Relaxed crystal structures

TbPdGe (Imm2), relaxed in r2SCAN:
{"group": "Imm2", "cell": {"a": 4.387, "b": 21.106, "c": 7.586}, "sites": [["Tb", "2a", 0, 0, 0], ["Tb", "2b", 0, 0.5, 0.0808], ["Tb", "4d", 0, 0.1663, 0.0818], ["Tb", "4d", 0, 0.3325, 0.0082], ["Pd", "4d", 0, 0.0726, 0.3708], ["Pd", "4d", 0, 0.2343, 0.7146], ["Pd", "4d", 0, 0.3955, 0.3744], ["Ge", "4d", 0, 0.0926, 0.7033], ["Ge", "4d", 0, 0.2651, 0.3851], ["Ge", "4d", 0, 0.4357, 0.7023]]}

LuPdIn (P-62m), relaxed in r2SCAN:
{"group": "P-62m", "cell": {"a": 7.716, "c": 3.617}, "sites": [["Lu", "3f", 0.4033, 0, 0], ["Pd", "1a", 0, 0, 0], ["Pd", "2d", "1/3", "2/3", 0.5], ["In", "3g", 0.7334, 0, 0.5]]}

ScPdZn (P-62m), relaxed in r2SCAN:
{"group": "P-62m", "cell": {"a": 7.182, "c": 3.45}, "sites": [["Sc", "3f", 0.3978, 0, 0], ["Pd", "1a", 0, 0, 0], ["Pd", "2d", "1/3", "2/3", 0.5], ["Zn", "3g", 0.7315, 0, 0.5]]}

SmPdSn (Pnma), relaxed in r2SCAN:
{"group": "Pnma", "cell": {"a": 7.383, "b": 4.664, "c": 7.968}, "sites": [["Sm", "4c", -0.0108, 0.25, 0.2053], ["Pd", "4c", 0.2005, 0.25, 0.5838], ["Sn", "4c", 0.3077, 0.25, 0.9121]]}

SrPdSi (P63/mmc), relaxed in r2SCAN:
{"group": "P6_3/mmc", "cell": {"a": 4.149, "c": 9.507}, "sites": [["Sr", "2a", 0, 0, 0], ["Pd", "2c", "1/3", "2/3", 0.25], ["Si", "2d", "1/3", "2/3", 0.75]]}
